Relaxed structures from a DFT study of Co at the Σ9 (114)[1-10] symmetric tilt grain boundary in fcc Cu

They can include metastable forms and reference structures, such as a clean host or a free molecule. Learned potentials proposed many of the starting structures, and made any amorphous part.

A periodic cell (CoCu215, net moment 1.9 μB), relaxed in r2SCAN with the first 32 atoms held:
216
Lattice="10.1135 0 0 5.0567 10.727 0 0 0 22.9923" pbc="T T T"
Cu 5.689 7.987 0.037
Cu 8.217 7.987 0.037
Cu 10.745 7.987 0.037
Cu 13.273 7.987 0.037
Cu 3.16 4.641 0.603
Cu 5.689 4.641 0.603
Cu 8.217 4.641 0.603
Cu 10.745 4.641 0.603
Cu 0.632 0.581 1.017
Cu 3.16 0.581 1.017
Cu 5.689 0.581 1.017
Cu 8.217 0.581 1.017
Cu 4.425 6.601 1.585
Cu 6.953 6.601 1.585
Cu 9.481 6.601 1.585
Cu 12.009 6.601 1.585
Cu 0.632 1.237 21.408
Cu 3.16 1.237 21.408
Cu 5.689 1.237 21.408
Cu 8.217 1.237 21.408
Cu 4.425 5.945 21.976
Cu 6.953 5.945 21.976
Cu 9.481 5.945 21.976
Cu 12.009 5.945 21.976
Cu 6.953 10.004 22.389
Cu 9.481 10.004 22.389
Cu 12.009 10.004 22.389
Cu 14.538 10.004 22.389
Cu 1.896 2.623 22.955
Cu 4.425 2.623 22.955
Cu 6.953 2.623 22.955
Cu 9.481 2.623 22.955
Cu 4.425 9.21 2.014
Cu 6.953 9.21 2.014
Cu 9.481 9.21 2.014
Cu 12.01 9.21 2.014
Cu 3.161 2.746 2.145
Cu 5.691 2.745 2.143
Cu 8.219 2.746 2.145
Cu 10.747 2.746 2.145
Cu 3.162 5.034 3.026
Cu 5.691 5.034 3.026
Cu 8.22 5.034 3.027
Cu 10.747 5.034 3.026
Cu 1.897 0.833 3.159
Cu 4.426 0.834 3.159
Cu 6.954 0.834 3.159
Cu 9.482 0.833 3.159
Cu 5.688 7.467 3.577
Cu 8.217 7.467 3.577
Cu 10.745 7.467 3.577
Cu 13.273 7.467 3.577
Cu 1.898 3.261 4.222
Cu 4.428 3.26 4.22
Cu 6.955 3.26 4.221
Cu 9.483 3.261 4.223
Cu 5.691 9.76 4.307
Cu 8.22 9.76 4.308
Cu 10.748 9.76 4.308
Cu 13.275 9.759 4.308
Cu 4.428 5.734 5.042
Cu 6.957 5.734 5.042
Cu 9.486 5.734 5.044
Cu 12.013 5.734 5.043
Cu 3.165 1.407 5.246
Cu 5.692 1.408 5.248
Cu 8.22 1.407 5.247
Cu 10.749 1.407 5.247
Cu 4.428 8.046 5.748
Cu 6.956 8.046 5.748
Cu 9.486 8.045 5.75
Cu 12.012 8.044 5.75
Cu 3.168 3.952 6.241
Cu 5.694 3.953 6.243
Cu 8.22 3.953 6.243
Cu 10.75 3.953 6.245
Cu 6.958 10.356 6.454
Cu 9.486 10.357 6.454
Cu 12.014 10.356 6.455
Cu 14.542 10.356 6.454
Cu 3.168 6.33 7.185
Cu 5.694 6.33 7.187
Cu 8.22 6.332 7.185
Cu 10.752 6.328 7.192
Cu 1.904 2.096 7.269
Cu 4.431 2.1 7.273
Cu 6.96 2.1 7.273
Cu 9.487 2.098 7.27
Cu 5.696 8.623 7.921
Cu 8.223 8.626 7.92
Cu 10.753 8.626 7.92
Cu 13.281 8.624 7.921
Cu 4.434 4.526 8.33
Cu 6.957 4.527 8.331
Cu 9.482 4.526 8.327
Cu 12.024 4.523 8.324
Cu 0.639 0.327 8.473
Cu 3.167 0.328 8.474
Cu 5.696 0.329 8.474
Cu 8.223 0.328 8.474
Cu 10.754 2.621 9.344
Cu 3.166 2.618 9.352
Cu 5.696 2.616 9.35
Cu 8.226 2.619 9.351
Cu 4.432 6.88 9.478
Cu 6.958 6.88 9.479
Cu 9.484 6.883 9.471
Cu 12.016 6.877 9.474
Cu 6.961 9.488 9.917
Cu 9.489 9.489 9.918
Cu 12.016 9.489 9.918
Cu 14.544 9.488 9.918
Cu 3.164 4.791 10.47
Cu 5.694 4.783 10.474
Cu 8.221 4.789 10.474
Co 10.744 4.807 10.458
Cu 0.636 0.725 10.895
Cu 3.164 0.726 10.899
Cu 5.693 0.725 10.898
Cu 8.223 0.726 10.899
Cu 1.898 2.748 11.532
Cu 4.428 2.745 11.529
Cu 6.96 2.744 11.53
Cu 9.492 2.75 11.529
Cu 5.694 8.094 11.459
Cu 8.225 8.087 11.456
Cu 10.752 8.08 11.454
Cu 13.278 8.085 11.456
Cu 4.432 6.075 12.1
Cu 6.957 6.076 12.101
Cu 9.485 6.072 12.113
Cu 12.02 6.07 12.116
Cu 6.956 10.137 12.508
Cu 9.485 10.132 12.507
Cu 12.012 10.132 12.507
Cu 14.541 10.136 12.508
Cu 3.167 4.116 13.088
Cu 5.696 4.119 13.083
Cu 8.224 4.117 13.087
Cu 10.753 4.114 13.102
Cu 3.164 1.509 13.506
Cu 5.693 1.51 13.505
Cu 8.222 1.509 13.505
Cu 10.749 1.508 13.51
Cu 4.43 7.974 13.64
Cu 6.961 7.974 13.64
Cu 9.489 7.975 13.645
Cu 12.016 7.975 13.645
Cu 4.431 5.687 14.524
Cu 6.961 5.687 14.524
Cu 9.488 5.687 14.533
Cu 12.018 5.686 14.535
Cu 5.693 9.886 14.653
Cu 8.221 9.889 14.653
Cu 10.75 9.891 14.652
Cu 13.278 9.889 14.653
Cu 1.905 3.251 15.083
Cu 4.432 3.254 15.075
Cu 6.959 3.254 15.075
Cu 9.485 3.251 15.083
Cu 5.695 7.462 15.72
Cu 8.222 7.462 15.722
Cu 10.751 7.463 15.723
Cu 13.28 7.463 15.722
Cu 1.898 0.959 15.804
Cu 4.427 0.962 15.802
Cu 6.956 0.961 15.802
Cu 9.484 0.959 15.804
Cu 3.168 4.987 16.545
Cu 5.695 4.989 16.541
Cu 8.221 4.987 16.544
Cu 10.751 4.986 16.546
Cu 4.427 9.315 16.743
Cu 6.955 9.315 16.743
Cu 9.484 9.317 16.743
Cu 12.012 9.317 16.743
Cu 3.164 2.676 17.248
Cu 5.692 2.679 17.245
Cu 8.219 2.676 17.248
Cu 10.748 2.676 17.248
Cu 4.428 6.768 17.745
Cu 6.956 6.768 17.745
Cu 9.484 6.768 17.745
Cu 12.013 6.768 17.745
Cu 0.632 0.366 17.949
Cu 3.16 0.367 17.95
Cu 5.689 0.368 17.949
Cu 8.217 0.367 17.949
Cu 4.428 4.395 18.688
Cu 6.955 4.395 18.687
Cu 9.483 4.395 18.689
Cu 12.013 4.394 18.689
Cu 5.689 8.622 18.768
Cu 8.217 8.623 18.768
Cu 10.745 8.622 18.767
Cu 13.273 8.623 18.767
Cu 1.896 2.101 19.416
Cu 4.425 2.102 19.417
Cu 6.952 2.102 19.417
Cu 9.481 2.101 19.416
Cu 3.161 6.196 19.834
Cu 5.689 6.196 19.834
Cu 8.218 6.197 19.834
Cu 10.746 6.196 19.834
Cu 6.952 10.396 19.966
Cu 9.48 10.396 19.966
Cu 12.008 10.396 19.966
Cu 14.537 10.396 19.966
Cu 4.423 8.109 20.847
Cu 6.952 8.109 20.847
Cu 9.48 8.109 20.846
Cu 12.008 8.109 20.846
Cu 3.162 3.847 20.98
Cu 5.69 3.847 20.98
Cu 8.218 3.847 20.979
Cu 10.747 3.847 20.98

A slab (CoCu215, net moment 1.9 μB), relaxed in r2SCAN with the first 32 atoms held:
216
Lattice="10.1135 0 0 5.0567 10.727 0 0 0 35.8" pbc="T T F"
Cu 0.633 1.252 16.306
Cu 3.161 1.252 16.306
Cu 5.69 1.252 16.306
Cu 8.218 1.252 16.306
Cu 4.426 5.955 16.878
Cu 6.954 5.955 16.878
Cu 9.482 5.955 16.878
Cu 12.01 5.955 16.878
Cu 6.954 10.02 17.302
Cu 9.482 10.02 17.302
Cu 12.01 10.02 17.302
Cu 14.539 10.02 17.302
Cu 1.897 2.639 17.849
Cu 4.426 2.639 17.849
Cu 6.954 2.639 17.849
Cu 9.482 2.639 17.849
Cu 5.69 8.003 17.95
Cu 8.218 8.003 17.95
Cu 10.746 8.003 17.95
Cu 13.274 8.003 17.95
Cu 3.161 4.656 18.496
Cu 5.69 4.656 18.496
Cu 8.218 4.656 18.496
Cu 10.746 4.656 18.496
Cu 0.633 0.592 18.92
Cu 3.161 0.592 18.92
Cu 5.69 0.592 18.92
Cu 8.218 0.592 18.92
Cu 4.426 6.616 19.492
Cu 6.954 6.616 19.492
Cu 9.482 6.616 19.492
Cu 12.01 6.616 19.492
Cu 5.682 8.278 6.5
Cu 8.21 8.278 6.501
Cu 10.738 8.278 6.501
Cu 13.267 8.278 6.5
Cu 4.418 6.106 6.95
Cu 6.946 6.106 6.95
Cu 9.475 6.106 6.95
Cu 12.003 6.106 6.95
Cu 6.946 10.294 7.476
Cu 9.474 10.294 7.476
Cu 12.003 10.294 7.476
Cu 14.531 10.294 7.476
Cu 3.153 4.061 7.904
Cu 5.681 4.061 7.904
Cu 8.209 4.061 7.904
Cu 10.738 4.061 7.904
Cu 4.417 8.01 8.541
Cu 6.945 8.01 8.541
Cu 9.474 8.01 8.541
Cu 12.002 8.01 8.541
Cu 3.152 1.515 8.58
Cu 5.681 1.515 8.58
Cu 8.209 1.515 8.58
Cu 10.738 1.515 8.58
Cu 4.416 5.664 9.337
Cu 6.944 5.664 9.337
Cu 9.472 5.664 9.337
Cu 12.001 5.664 9.337
Cu 5.683 9.897 9.59
Cu 8.211 9.897 9.589
Cu 10.74 9.897 9.589
Cu 13.268 9.897 9.589
Cu 1.889 3.264 9.946
Cu 4.417 3.264 9.946
Cu 6.946 3.264 9.946
Cu 9.474 3.264 9.946
Cu 5.682 7.437 10.585
Cu 8.21 7.437 10.585
Cu 10.739 7.437 10.585
Cu 13.267 7.437 10.585
Cu 1.893 0.964 10.775
Cu 4.422 0.964 10.775
Cu 6.95 0.964 10.775
Cu 9.478 0.964 10.775
Cu 3.155 5.005 11.399
Cu 5.683 5.005 11.398
Cu 8.211 5.005 11.399
Cu 10.74 5.005 11.399
Cu 4.422 9.294 11.661
Cu 6.951 9.294 11.661
Cu 9.479 9.294 11.661
Cu 12.008 9.294 11.661
Cu 3.16 2.7 12.143
Cu 5.688 2.7 12.144
Cu 8.217 2.7 12.143
Cu 10.745 2.7 12.143
Cu 4.423 6.779 12.631
Cu 6.951 6.779 12.631
Cu 9.48 6.779 12.631
Cu 12.008 6.779 12.631
Cu 0.633 0.368 12.876
Cu 3.162 0.368 12.876
Cu 5.69 0.368 12.876
Cu 8.219 0.368 12.876
Cu 4.426 4.417 13.567
Cu 6.954 4.417 13.567
Cu 9.482 4.417 13.567
Cu 12.011 4.417 13.567
Cu 5.69 8.623 13.689
Cu 8.219 8.623 13.688
Cu 10.747 8.623 13.688
Cu 13.275 8.623 13.688
Cu 1.899 2.12 14.314
Cu 4.428 2.12 14.314
Cu 6.956 2.12 14.314
Cu 9.484 2.12 14.314
Cu 3.162 6.211 14.731
Cu 5.69 6.211 14.731
Cu 8.219 6.211 14.731
Cu 10.747 6.211 14.731
Cu 6.956 10.402 14.882
Cu 9.484 10.402 14.882
Cu 12.013 10.402 14.882
Cu 14.541 10.402 14.882
Cu 4.426 8.119 15.766
Cu 6.954 8.119 15.766
Cu 9.483 8.119 15.766
Cu 12.011 8.119 15.766
Cu 3.16 3.863 15.871
Cu 5.689 3.864 15.87
Cu 8.217 3.863 15.871
Cu 10.745 3.863 15.871
Cu 4.425 9.227 19.927
Cu 6.953 9.227 19.927
Cu 9.482 9.228 19.928
Cu 12.009 9.228 19.928
Cu 3.162 2.755 20.032
Cu 5.69 2.756 20.034
Cu 8.218 2.755 20.032
Cu 10.747 2.755 20.032
Cu 3.164 5.039 20.915
Cu 5.692 5.039 20.916
Cu 8.22 5.039 20.916
Cu 10.749 5.039 20.916
Cu 1.898 0.849 21.068
Cu 4.426 0.848 21.067
Cu 6.954 0.848 21.067
Cu 9.483 0.848 21.068
Cu 5.692 7.484 21.484
Cu 8.22 7.483 21.484
Cu 10.748 7.484 21.483
Cu 13.276 7.483 21.485
Cu 1.897 3.26 22.11
Cu 4.426 3.259 22.11
Cu 6.955 3.259 22.111
Cu 9.483 3.259 22.11
Cu 5.69 9.781 22.232
Cu 8.219 9.78 22.23
Cu 10.746 9.78 22.233
Cu 13.274 9.78 22.23
Cu 4.426 5.731 22.922
Cu 6.955 5.731 22.922
Cu 9.483 5.731 22.922
Cu 12.011 5.731 22.922
Cu 3.159 1.416 23.169
Cu 5.687 1.415 23.166
Cu 8.216 1.416 23.168
Cu 10.744 1.418 23.17
Cu 4.423 8.063 23.654
Cu 6.953 8.063 23.654
Cu 9.482 8.064 23.654
Cu 12.009 8.064 23.654
Cu 3.158 3.93 24.137
Cu 5.687 3.929 24.137
Cu 8.216 3.93 24.138
Cu 10.743 3.929 24.139
Cu 6.949 10.368 24.398
Cu 9.475 10.369 24.401
Cu 12.005 10.369 24.402
Cu 14.531 10.367 24.398
Cu 3.157 6.327 25.023
Cu 5.686 6.328 25.021
Cu 8.215 6.327 25.023
Cu 10.743 6.328 25.022
Cu 1.89 2.075 25.22
Cu 4.419 2.073 25.213
Cu 6.946 2.072 25.213
Cu 9.475 2.074 25.22
Cu 5.682 8.627 25.849
Cu 8.211 8.628 25.851
Cu 10.738 8.628 25.854
Cu 13.266 8.628 25.851
Cu 4.42 4.536 26.207
Cu 6.946 4.536 26.207
Cu 9.479 4.532 26.212
Cu 12.002 4.532 26.211
Cu 0.624 0.297 26.46
Cu 3.149 0.302 26.464
Cu 5.681 0.3 26.463
Cu 8.212 0.302 26.463
Cu 4.418 6.879 27.217
Cu 6.946 6.879 27.217
Cu 9.474 6.88 27.219
Cu 12.003 6.88 27.218
Cu 5.682 2.647 27.256
Co 10.739 2.644 27.294
Cu 3.158 2.651 27.262
Cu 8.205 2.651 27.26
Cu 6.946 9.419 27.893
Cu 9.473 9.426 27.896
Cu 12.003 9.425 27.896
Cu 14.53 9.419 27.893
Cu 3.154 4.931 28.321
Cu 5.682 4.932 28.322
Cu 8.21 4.93 28.322
Cu 10.739 4.934 28.33
Cu 3.153 0.743 28.848
Cu 8.211 0.743 28.847
Cu 0.626 0.728 28.857
Cu 5.682 0.742 28.85
Cu 1.896 2.914 29.32
Cu 4.424 2.916 29.301
Cu 6.941 2.916 29.3
Cu 9.468 2.913 29.319

A slab (CoCu215, net moment 1.9 μB), relaxed in r2SCAN with the first 32 atoms held:
216
Lattice="10.1135 0 0 5.0567 10.727 0 0 0 35.8" pbc="T T F"
Cu 0.633 1.252 16.306
Cu 3.161 1.252 16.306
Cu 5.69 1.252 16.306
Cu 8.218 1.252 16.306
Cu 4.426 5.955 16.878
Cu 6.954 5.955 16.878
Cu 9.482 5.955 16.878
Cu 12.01 5.955 16.878
Cu 6.954 10.02 17.302
Cu 9.482 10.02 17.302
Cu 12.01 10.02 17.302
Cu 14.539 10.02 17.302
Cu 1.897 2.639 17.849
Cu 4.426 2.639 17.849
Cu 6.954 2.639 17.849
Cu 9.482 2.639 17.849
Cu 5.69 8.003 17.95
Cu 8.218 8.003 17.95
Cu 10.746 8.003 17.95
Cu 13.274 8.003 17.95
Cu 3.161 4.656 18.496
Cu 5.69 4.656 18.496
Cu 8.218 4.656 18.496
Cu 10.746 4.656 18.496
Cu 0.633 0.592 18.92
Cu 3.161 0.592 18.92
Cu 5.69 0.592 18.92
Cu 8.218 0.592 18.92
Cu 4.426 6.616 19.492
Cu 6.954 6.616 19.492
Cu 9.482 6.616 19.492
Cu 12.01 6.616 19.492
Cu 5.682 8.278 6.5
Cu 8.21 8.278 6.5
Cu 10.739 8.278 6.5
Cu 13.267 8.278 6.5
Cu 4.418 6.105 6.95
Cu 6.946 6.105 6.95
Cu 9.475 6.105 6.95
Cu 12.003 6.105 6.95
Cu 6.946 10.294 7.475
Cu 9.474 10.294 7.475
Cu 12.003 10.294 7.476
Cu 14.531 10.294 7.476
Cu 3.153 4.061 7.904
Cu 5.681 4.061 7.904
Cu 8.21 4.061 7.904
Cu 10.738 4.061 7.904
Cu 4.417 8.009 8.541
Cu 6.946 8.009 8.541
Cu 9.474 8.009 8.541
Cu 12.002 8.009 8.541
Cu 3.152 1.515 8.58
Cu 5.681 1.515 8.58
Cu 8.209 1.515 8.58
Cu 10.738 1.515 8.58
Cu 4.416 5.664 9.337
Cu 6.944 5.664 9.337
Cu 9.473 5.664 9.337
Cu 12.001 5.664 9.337
Cu 5.683 9.897 9.589
Cu 8.211 9.897 9.589
Cu 10.74 9.897 9.589
Cu 13.268 9.897 9.589
Cu 1.889 3.264 9.946
Cu 4.417 3.264 9.945
Cu 6.946 3.264 9.945
Cu 9.474 3.264 9.945
Cu 5.682 7.437 10.585
Cu 8.211 7.437 10.585
Cu 10.739 7.437 10.585
Cu 13.267 7.437 10.585
Cu 1.893 0.964 10.775
Cu 4.421 0.964 10.775
Cu 6.95 0.964 10.775
Cu 9.478 0.964 10.775
Cu 3.155 5.005 11.399
Cu 5.683 5.005 11.398
Cu 8.211 5.005 11.398
Cu 10.74 5.005 11.398
Cu 4.422 9.294 11.661
Cu 6.951 9.294 11.661
Cu 9.479 9.294 11.661
Cu 12.008 9.294 11.661
Cu 3.16 2.7 12.143
Cu 5.688 2.7 12.143
Cu 8.217 2.7 12.143
Cu 10.745 2.7 12.143
Cu 4.423 6.779 12.631
Cu 6.951 6.779 12.631
Cu 9.48 6.779 12.631
Cu 12.008 6.779 12.631
Cu 0.634 0.368 12.876
Cu 3.162 0.368 12.876
Cu 5.69 0.368 12.876
Cu 8.219 0.368 12.876
Cu 4.426 4.416 13.567
Cu 6.954 4.416 13.567
Cu 9.482 4.416 13.567
Cu 12.011 4.416 13.567
Cu 5.69 8.623 13.688
Cu 8.219 8.623 13.688
Cu 10.747 8.623 13.688
Cu 13.275 8.623 13.688
Cu 1.899 2.12 14.314
Cu 4.428 2.12 14.314
Cu 6.956 2.12 14.314
Cu 9.484 2.12 14.314
Cu 3.162 6.211 14.731
Cu 5.69 6.211 14.731
Cu 8.219 6.211 14.731
Cu 10.747 6.211 14.731
Cu 6.956 10.402 14.882
Cu 9.485 10.402 14.882
Cu 12.013 10.402 14.882
Cu 14.541 10.402 14.882
Cu 4.426 8.119 15.766
Cu 6.954 8.119 15.766
Cu 9.482 8.119 15.766
Cu 12.011 8.119 15.766
Cu 3.161 3.863 15.871
Cu 5.689 3.863 15.871
Cu 8.217 3.863 15.871
Cu 10.746 3.863 15.871
Cu 4.425 9.227 19.926
Cu 6.953 9.228 19.927
Cu 9.481 9.227 19.927
Cu 12.01 9.227 19.927
Cu 3.162 2.756 20.032
Cu 5.691 2.755 20.033
Cu 8.219 2.756 20.032
Cu 10.747 2.756 20.033
Cu 3.163 5.04 20.916
Cu 5.692 5.039 20.916
Cu 8.221 5.04 20.916
Cu 10.748 5.039 20.915
Cu 1.898 0.849 21.068
Cu 4.426 0.848 21.067
Cu 6.955 0.848 21.067
Cu 9.483 0.849 21.068
Cu 5.692 7.484 21.485
Cu 8.22 7.484 21.484
Cu 10.748 7.482 21.484
Cu 13.276 7.484 21.484
Cu 1.898 3.261 22.11
Cu 4.426 3.26 22.11
Cu 6.955 3.26 22.11
Cu 9.483 3.26 22.11
Cu 5.69 9.781 22.228
Cu 8.217 9.78 22.231
Cu 10.747 9.779 22.229
Cu 13.276 9.78 22.231
Cu 4.426 5.734 22.921
Cu 6.955 5.734 22.921
Cu 9.484 5.73 22.924
Cu 12.01 5.73 22.924
Cu 3.159 1.417 23.167
Cu 5.687 1.416 23.166
Cu 8.215 1.417 23.166
Cu 10.744 1.419 23.17
Cu 4.425 8.065 23.655
Cu 6.952 8.065 23.655
Cu 9.481 8.063 23.653
Cu 12.009 8.063 23.653
Cu 3.159 3.931 24.138
Cu 5.687 3.933 24.135
Cu 8.215 3.931 24.138
Cu 10.743 3.927 24.14
Cu 6.944 10.37 24.401
Cu 9.476 10.368 24.396
Cu 12.004 10.368 24.396
Cu 14.537 10.371 24.401
Cu 3.159 6.329 25.022
Cu 5.686 6.325 25.023
Cu 8.214 6.329 25.022
Cu 10.743 6.329 25.024
Cu 1.892 2.071 25.217
Cu 4.421 2.077 25.213
Cu 6.944 2.077 25.213
Cu 9.473 2.071 25.216
Cu 10.738 8.628 25.849
Cu 5.681 8.626 25.857
Cu 8.208 8.629 25.851
Cu 13.268 8.629 25.851
Cu 4.419 4.531 26.209
Cu 6.948 4.531 26.208
Cu 9.475 4.538 26.209
Cu 12.006 4.538 26.209
Co 0.623 0.29 26.494
Cu 3.159 0.298 26.457
Cu 5.68 0.301 26.459
Cu 8.201 0.298 26.457
Cu 4.417 6.874 27.217
Cu 6.946 6.874 27.218
Cu 9.472 6.883 27.219
Cu 12.004 6.883 27.218
Cu 3.151 2.645 27.259
Cu 5.682 2.644 27.26
Cu 8.213 2.645 27.259
Cu 10.739 2.654 27.257
Cu 6.952 9.416 27.903
Cu 9.478 9.423 27.894
Cu 11.997 9.423 27.894
Cu 14.524 9.416 27.904
Cu 3.155 4.932 28.323
Cu 5.682 4.928 28.323
Cu 8.21 4.932 28.324
Cu 10.739 4.936 28.322
Cu 3.155 0.744 28.844
Cu 5.683 0.741 28.849
Cu 8.212 0.743 28.844
Cu 0.626 0.751 28.866
Cu 1.89 2.922 29.299
Cu 4.417 2.913 29.299
Cu 6.948 2.913 29.299
Cu 9.475 2.922 29.299

A slab (CoCu215, net moment 2 μB), relaxed in r2SCAN with the first 32 atoms held:
216
Lattice="10.1135 0 0 5.0567 10.727 0 0 0 35.8" pbc="T T F"
Cu 0.633 1.252 16.306
Cu 3.161 1.252 16.306
Cu 5.69 1.252 16.306
Cu 8.218 1.252 16.306
Cu 4.426 5.955 16.878
Cu 6.954 5.955 16.878
Cu 9.482 5.955 16.878
Cu 12.01 5.955 16.878
Cu 6.954 10.02 17.302
Cu 9.482 10.02 17.302
Cu 12.01 10.02 17.302
Cu 14.539 10.02 17.302
Cu 1.897 2.639 17.849
Cu 4.426 2.639 17.849
Cu 6.954 2.639 17.849
Cu 9.482 2.639 17.849
Cu 5.69 8.003 17.95
Cu 8.218 8.003 17.95
Cu 10.746 8.003 17.95
Cu 13.274 8.003 17.95
Cu 3.161 4.656 18.496
Cu 5.69 4.656 18.496
Cu 8.218 4.656 18.496
Cu 10.746 4.656 18.496
Cu 0.633 0.592 18.92
Cu 3.161 0.592 18.92
Cu 5.69 0.592 18.92
Cu 8.218 0.592 18.92
Cu 4.426 6.616 19.492
Cu 6.954 6.616 19.492
Cu 9.482 6.616 19.492
Cu 12.01 6.616 19.492
Cu 5.682 8.278 6.5
Cu 8.21 8.278 6.5
Cu 10.738 8.278 6.5
Cu 13.267 8.278 6.5
Cu 4.418 6.106 6.95
Cu 6.946 6.106 6.95
Cu 9.475 6.106 6.95
Cu 12.003 6.106 6.95
Cu 6.946 10.294 7.476
Cu 9.474 10.294 7.476
Cu 12.002 10.294 7.476
Cu 14.531 10.294 7.476
Cu 3.153 4.061 7.904
Cu 5.681 4.061 7.904
Cu 8.209 4.061 7.904
Cu 10.738 4.061 7.904
Cu 4.417 8.01 8.541
Cu 6.945 8.01 8.541
Cu 9.474 8.01 8.541
Cu 12.002 8.01 8.541
Cu 3.152 1.515 8.58
Cu 5.681 1.515 8.58
Cu 8.209 1.515 8.58
Cu 10.737 1.515 8.58
Cu 4.416 5.664 9.337
Cu 6.944 5.664 9.337
Cu 9.473 5.664 9.337
Cu 12.001 5.664 9.337
Cu 5.683 9.897 9.589
Cu 8.211 9.897 9.589
Cu 10.74 9.897 9.589
Cu 13.268 9.897 9.589
Cu 1.889 3.264 9.946
Cu 4.417 3.264 9.946
Cu 6.946 3.264 9.946
Cu 9.474 3.264 9.946
Cu 5.682 7.438 10.585
Cu 8.21 7.438 10.585
Cu 10.739 7.438 10.585
Cu 13.267 7.438 10.585
Cu 1.893 0.964 10.775
Cu 4.421 0.964 10.775
Cu 6.95 0.964 10.775
Cu 9.478 0.964 10.775
Cu 3.155 5.005 11.399
Cu 5.683 5.005 11.399
Cu 8.211 5.005 11.399
Cu 10.74 5.005 11.399
Cu 4.422 9.294 11.661
Cu 6.951 9.294 11.661
Cu 9.479 9.294 11.661
Cu 12.007 9.294 11.661
Cu 3.16 2.7 12.144
Cu 5.688 2.7 12.143
Cu 8.217 2.7 12.143
Cu 10.745 2.7 12.143
Cu 4.423 6.779 12.631
Cu 6.951 6.779 12.631
Cu 9.48 6.779 12.631
Cu 12.008 6.779 12.631
Cu 0.633 0.368 12.876
Cu 3.162 0.368 12.876
Cu 5.69 0.368 12.876
Cu 8.219 0.368 12.876
Cu 4.426 4.417 13.567
Cu 6.954 4.416 13.567
Cu 9.482 4.417 13.567
Cu 12.011 4.417 13.567
Cu 5.69 8.623 13.688
Cu 8.219 8.623 13.688
Cu 10.747 8.623 13.688
Cu 13.275 8.623 13.688
Cu 1.899 2.12 14.314
Cu 4.428 2.12 14.314
Cu 6.956 2.12 14.314
Cu 9.484 2.12 14.314
Cu 3.162 6.211 14.731
Cu 5.69 6.211 14.731
Cu 8.219 6.211 14.731
Cu 10.747 6.211 14.731
Cu 6.956 10.402 14.882
Cu 9.485 10.402 14.882
Cu 12.013 10.402 14.882
Cu 14.541 10.402 14.882
Cu 4.426 8.119 15.766
Cu 6.954 8.119 15.766
Cu 9.483 8.119 15.766
Cu 12.011 8.119 15.766
Cu 3.16 3.863 15.871
Cu 5.689 3.863 15.871
Cu 8.217 3.863 15.871
Cu 10.745 3.863 15.871
Cu 4.425 9.227 19.927
Cu 6.953 9.227 19.927
Cu 9.482 9.227 19.927
Cu 12.01 9.227 19.927
Cu 3.162 2.756 20.033
Cu 5.69 2.755 20.033
Cu 8.219 2.755 20.033
Cu 10.746 2.756 20.033
Cu 3.163 5.04 20.916
Cu 5.692 5.039 20.916
Cu 8.22 5.039 20.916
Cu 10.749 5.04 20.917
Cu 1.898 0.849 21.067
Cu 4.426 0.847 21.067
Cu 6.954 0.848 21.068
Cu 9.482 0.847 21.067
Cu 5.692 7.483 21.484
Cu 8.22 7.483 21.484
Cu 10.749 7.483 21.485
Cu 13.276 7.483 21.485
Cu 1.898 3.261 22.11
Cu 4.426 3.26 22.11
Cu 6.954 3.26 22.111
Cu 9.482 3.26 22.111
Cu 5.69 9.78 22.23
Cu 8.217 9.78 22.23
Cu 10.746 9.779 22.231
Cu 13.274 9.779 22.231
Cu 4.426 5.731 22.923
Cu 6.954 5.73 22.923
Cu 9.483 5.731 22.924
Cu 12.011 5.731 22.926
Cu 3.158 1.417 23.167
Cu 5.686 1.417 23.167
Cu 8.216 1.417 23.167
Cu 10.744 1.417 23.167
Cu 4.426 8.063 23.652
Cu 6.952 8.062 23.655
Cu 9.479 8.063 23.652
Cu 12.009 8.061 23.656
Cu 3.158 3.929 24.138
Cu 5.686 3.93 24.139
Cu 8.215 3.93 24.139
Cu 10.743 3.929 24.138
Cu 6.947 10.367 24.4
Cu 9.473 10.37 24.397
Cu 12.003 10.372 24.396
Cu 14.534 10.37 24.396
Cu 3.159 6.327 25.031
Cu 5.686 6.324 25.024
Cu 8.213 6.324 25.024
Cu 10.741 6.328 25.031
Cu 1.889 2.074 25.214
Cu 4.417 2.073 25.214
Cu 6.946 2.074 25.214
Cu 9.475 2.073 25.214
Cu 10.736 8.633 25.841
Cu 13.268 8.633 25.841
Cu 5.682 8.624 25.852
Cu 8.209 8.624 25.852
Cu 4.418 4.531 26.212
Cu 6.947 4.53 26.212
Cu 9.476 4.531 26.212
Cu 12.004 4.536 26.212
Cu 0.623 0.296 26.461
Cu 3.152 0.296 26.461
Cu 5.679 0.3 26.461
Cu 8.208 0.3 26.46
Cu 4.418 6.875 27.226
Cu 6.945 6.873 27.218
Cu 9.472 6.876 27.227
Co 12.002 6.907 27.243
Cu 3.152 2.641 27.26
Cu 5.681 2.642 27.26
Cu 8.21 2.642 27.26
Cu 10.738 2.641 27.26
Cu 6.945 9.419 27.893
Cu 9.479 9.414 27.893
Cu 12.001 9.423 27.896
Cu 14.524 9.414 27.893
Cu 3.155 4.919 28.33
Cu 5.682 4.925 28.326
Cu 8.21 4.925 28.326
Cu 10.736 4.919 28.329
Cu 0.623 0.732 28.847
Cu 3.155 0.732 28.847
Cu 5.683 0.736 28.849
Cu 8.209 0.736 28.849
Cu 1.889 2.901 29.302
Cu 4.417 2.904 29.302
Cu 6.946 2.909 29.3
Cu 9.474 2.904 29.302
